Relaxed point defects in Hf3Zn4Ga4 (Immm)

Each is one defect in a periodic cell, named by the atoms that it adds and removes. Nearby atoms may have rearranged, and its site needn't be the most stable one. Unless it was free, the lattice is the bulk crystal's, which may come from another functional.

One Hf vacancy (Ga20Hf14Zn20), relaxed in r2SCAN:
54
Lattice="-6.0711 3.2678 6.8013 -6.0711 3.2678 -6.8013 4.0474 -13.0712 0" pbc="T T T"
Hf -2.036 -6.621 -5.151
Hf -6.06 -0.019 -5.106
Zn -4.012 -2.061 -4.577
Zn -4.022 -4.592 -4.413
Zn -4.083 1.991 -4.42
Ga -2.02 -9.756 -3.801
Ga -2.024 -3.268 -3.787
Ga -6.065 -3.239 -3.839
Ga -4.045 -6.775 -2.956
Ga -4.048 -0.153 -2.932
Zn 1.867 -11.798 -2.255
Zn -1.867 -7.809 -2.255
Zn -5.921 -5.28 -2.275
Zn -2.164 -5.3 -2.272
Zn -1.883 -1.236 -2.272
Zn -5.995 1.312 -2.276
Zn -6.137 -1.241 -2.234
Hf -8.109 3.355 -1.656
Hf -4.043 -3.172 -1.636
Hf 4 -12.997 0
Ga 1.901 -10.999 -0.037
Ga -1.901 -8.607 -0.037
Ga 1.998 -8.523 0.039
Hf -4 -6.609 0
Hf 0.018 -6.502 0.015
Ga -6.018 -4.563 0.032
Ga -2.05 -4.525 0.013
Ga -6.11 -2.052 0.009
Ga -1.997 -2.01 0.013
Hf -8.095 0 0.037
Hf -4.065 -0.034 0.015
Ga -6.045 1.987 0.039
Ga -10.08 2.052 0.009
Ga -10.172 4.563 0.032
Hf -8.082 3.353 1.65
Hf 0 -9.803 1.676
Hf -4.058 -3.249 1.695
Zn 2.009 -11.905 2.155
Zn -2.009 -7.702 2.155
Zn -6.107 -1.207 2.224
Zn -2.062 -5.258 2.296
Zn -1.986 -1.278 2.296
Zn -6.036 -5.259 2.381
Zn -6.096 1.324 2.388
Ga -4.051 -6.583 3
Ga -4.053 -0.028 2.962
Ga -2.026 -9.564 3.845
Ga -2.024 -3.268 3.858
Ga -6.071 -3.115 3.869
Zn -4.123 -4.58 4.526
Zn -4.198 2.012 4.526
Zn -3.981 -2.027 4.567
Hf -2.01 -6.623 5.145
Hf -6.075 -0.096 5.166
